Computed properties of Lu5C (R-3m)

Lu5C was derived from Sc5C (R-3m; itself a constructed crystal) by replacing Sc by Lu.

The geometry is from PBEsol (420 eV cutoff) under symmetry constraints. Values from the hybrid HSE06, the machine-learned potential PET-OMAD-S and r2SCAN follow a separate relaxation.

Computing times, on virtual CPUs of a shared AMD EPYC server
Method | k-points | One run
PBEsol | 12×12×12 | 2.7 min on 1 CPU
r2SCAN | 12×12×12 | 72 s on 2 CPUs
HSE06 | 10×10×10 | 75 s on 16 CPUs
PET-OMAD-S | n/a | under 1 s on 1 CPU
One run is the wall time to compute the 6-atom cell from scratch, at fixed geometry with those k-points, plus any analysis of its bands, orbitals and charges, which differs between methods.

The formation energy's elemental references include diamond-cubic C. HSE06 tends to make a metal's bands too wide and its moments too large, so a GGA is often nearer to measurement. The density of states is a broadened average over interpolated bands, and can be 20% or more from the value at the Fermi level itself.

Property | PBEsol | HSE06 | PET-OMAD-S | r2SCAN
Formation energy (eV/atom) | −0.157 | −0.190 | −0.143 | −0.227
Volume per atom (Å³) | 23.83 | 25.99 | 23.51 | 25.00
Bulk modulus (GPa) | 57 | n/a | 53 | 55
Density of states at E_F (states/eV per atom) | 1.00 | 0.90 | n/a | 1.07
Shear modulus (GPa) | 31 | n/a | 29 | 31
Debye temperature from elasticity (K) | 199 | n/a | 194 | 201
Highest phonon at Γ (cm⁻¹) | 436 | n/a | 438 | 439

It has no band gap in PBEsol, and the states at the Fermi level are mainly Lu d. It has none in HSE06 either.

At 0 K, PBEsol finds no imaginary vibration at the zone centre.

Trigonal, R-3m (No. 166, hexagonal axes), with a = 3.405 Å, c = 42.723 Å
C 3b (0, 0, 1/2)
Lu 3a (0, 0, 0), 6c (0, 0, 0.1973), 6c (0, 0, 0.3972)